Relaxed surfaces of Co2MnGa (Fm-3m)

Miller indices refer to the conventional cell with roughly a = 5.7 Å. A slab's termination, or an adsorbate's site, needn't be the most stable one. Unless it was free, the lattice is the bulk crystal's, which may come from another functional.

A (110) slab (12 Co, 6 Ga and 6 Mn atoms, net moment 31.4 μB), relaxed in r2SCAN:
24
Lattice="4.0145 0 0 0 5.6773 0 0 0 24.3162" pbc="T T F"
Co 2.007 1.457 7.076
Co 2.007 4.221 7.076
Mn 0 0 7.176
Ga 0 2.839 7.165
Ga 2.007 0 9.122
Mn 2.007 2.839 9.127
Co 0 1.412 9.155
Co 0 4.265 9.155
Co 2.007 1.414 11.147
Co 2.007 4.263 11.147
Mn 0 0 11.169
Ga 0 2.839 11.157
Mn 2.007 2.839 13.147
Ga 2.007 0 13.159
Co 0 1.425 13.169
Co 0 4.253 13.169
Mn 0 0 15.189
Co 2.007 1.426 15.161
Ga 0 2.839 15.194
Co 2.007 4.251 15.161
Mn 2.007 2.839 17.14
Ga 2.007 0 17.151
Co 0 1.382 17.24
Co 0 4.295 17.24

A (100) slab (8 Co, 4 Ga and 4 Mn atoms, net moment 22.8 μB), relaxed in r2SCAN with the first 8 atoms held:
16
Lattice="4.0145 0 0 0 4.0145 0 0 0 24.2153" pbc="T T F"
Ga 0 0 9.979
Mn 2.007 2.007 9.979
Co 2.007 0 11.398
Co 0 2.007 11.398
Mn 0 0 12.817
Ga 2.007 2.007 12.817
Co 2.007 0 14.237
Co 0 2.007 14.237
Mn 0 0 7.1
Ga 2.007 2.007 7.219
Co 2.007 0 8.515
Co 0 2.007 8.515
Ga 0 0 15.647
Mn 2.007 2.007 15.665
Co 2.007 0 17.235
Co 0 2.007 17.235

A (210) slab (36 Co, 18 Ga and 18 Mn atoms, net moment 99.8 μB), relaxed in r2SCAN:
72
Lattice="5.6773 0 0 0 12.6948 0 0 0 25.7054" pbc="T T F"
Co 1.359 6.039 7.158
Co 4.318 6.039 7.158
Mn 2.839 10.138 7.732
Mn 0 3.931 7.756
Ga 2.839 3.949 7.753
Ga 0 10.119 7.854
Co 1.451 1.955 8.281
Co 4.226 1.955 8.281
Co 1.375 8.152 8.258
Co 4.302 8.152 8.258
Mn 0 0.026 9.017
Ga 2.839 0.028 9.02
Mn 2.839 6.34 9.114
Ga 0 6.34 9.173
Co 1.44 10.81 9.63
Co 4.237 10.81 9.63
Co 1.415 4.449 9.69
Co 4.263 4.449 9.69
Ga 0 2.53 10.262
Mn 2.839 2.536 10.264
Mn 0 8.887 10.299
Ga 2.839 8.883 10.276
Co 1.419 0.639 10.928
Co 4.259 0.639 10.928
Co 1.43 6.999 10.983
Co 4.248 6.999 10.983
Mn 0 5.076 11.612
Ga 2.839 5.07 11.611
Ga 0 11.428 11.575
Mn 2.839 11.442 11.578
Co 1.414 3.162 12.207
Co 4.264 3.162 12.207
Co 1.428 9.521 12.187
Co 4.25 9.521 12.187
Mn 0 1.269 12.853
Ga 2.839 1.269 12.853
Ga 0 7.617 12.853
Mn 2.839 7.617 12.853
Co 1.428 5.712 13.519
Co 4.25 5.712 13.519
Co 1.414 12.072 13.499
Co 4.264 12.072 13.499
Ga 0 3.805 14.13
Mn 2.839 3.792 14.127
Mn 0 10.158 14.093
Ga 2.839 10.164 14.095
Co 1.43 8.235 14.722
Co 4.248 8.235 14.722
Co 1.419 1.9 14.778
Co 4.259 1.9 14.778
Ga 0 0.009 15.443
Mn 2.839 0.003 15.441
Mn 0 6.347 15.406
Ga 2.839 6.351 15.43
Co 1.415 10.785 16.016
Co 4.263 10.785 16.016
Co 1.44 4.424 16.076
Co 4.237 4.424 16.076
Ga 0 8.894 16.532
Mn 2.839 8.894 16.592
Mn 0 2.513 16.688
Ga 2.839 2.511 16.685
Co 1.451 0.584 17.424
Co 4.226 0.584 17.424
Co 1.375 7.081 17.448
Co 4.302 7.081 17.448
Ga 0 5.115 17.851
Mn 0 11.303 17.95
Mn 2.839 5.096 17.973
Ga 2.839 11.285 17.952
Co 1.359 9.195 18.547
Co 4.318 9.195 18.547

A (331) slab (32 Co, 16 Ga and 16 Mn atoms, net moment 89.1 μB), relaxed in r2SCAN:
64
Lattice="4.0145 0 0 0 17.4986 0 0 0 24.6997" pbc="T T F"
Mn 0 17.458 7.164
Co 2.007 15.994 7.481
Co 0 7.309 7.625
Ga 2.007 5.864 7.72
Ga 0 14.706 7.806
Co 2.007 13.378 8.046
Co 0 4.636 8.089
Mn 2.007 3.25 8.435
Mn 0 11.977 8.47
Co 2.007 10.532 8.711
Co 0 1.871 8.756
Ga 2.007 0.462 9.04
Ga 0 9.257 9.133
Co 2.007 7.834 9.177
Co 0 16.583 9.412
Mn 2.007 15.191 9.747
Mn 0 6.418 9.811
Co 2.007 5.049 10.076
Co 0 13.816 10.074
Ga 0 3.691 10.416
Ga 2.007 12.43 10.362
Co 2.007 2.29 10.694
Co 0 11.059 10.736
Mn 0 0.92 11.044
Mn 2.007 9.662 11.019
Co 0 8.296 11.391
Co 2.007 17.041 11.357
Ga 2.007 6.913 11.656
Ga 0 15.661 11.707
Co 2.007 14.268 12.025
Co 0 5.528 12.06
Mn 2.007 4.133 12.349
Mn 0 12.905 12.351
Co 2.007 11.51 12.639
Co 0 2.77 12.675
Ga 2.007 1.377 12.993
Ga 0 10.125 13.044
Co 2.007 8.742 13.309
Co 0 17.496 13.343
Mn 0 7.376 13.681
Mn 2.007 16.118 13.655
Co 2.007 5.979 13.964
Co 0 14.748 14.006
Ga 0 4.609 14.338
Ga 2.007 13.347 14.283
Co 2.007 3.222 14.626
Co 0 11.989 14.624
Mn 2.007 10.62 14.889
Mn 0 1.848 14.953
Co 2.007 0.455 15.287
Co 0 9.204 15.523
Ga 2.007 7.781 15.566
Ga 0 16.577 15.659
Co 2.007 15.167 15.944
Co 0 6.506 15.989
Mn 2.007 5.061 16.229
Mn 0 13.789 16.264
Co 2.007 12.402 16.611
Co 0 3.66 16.653
Ga 2.007 2.332 16.894
Ga 0 11.174 16.98
Co 2.007 9.729 17.075
Co 0 1.044 17.218
Mn 2.007 17.079 17.536
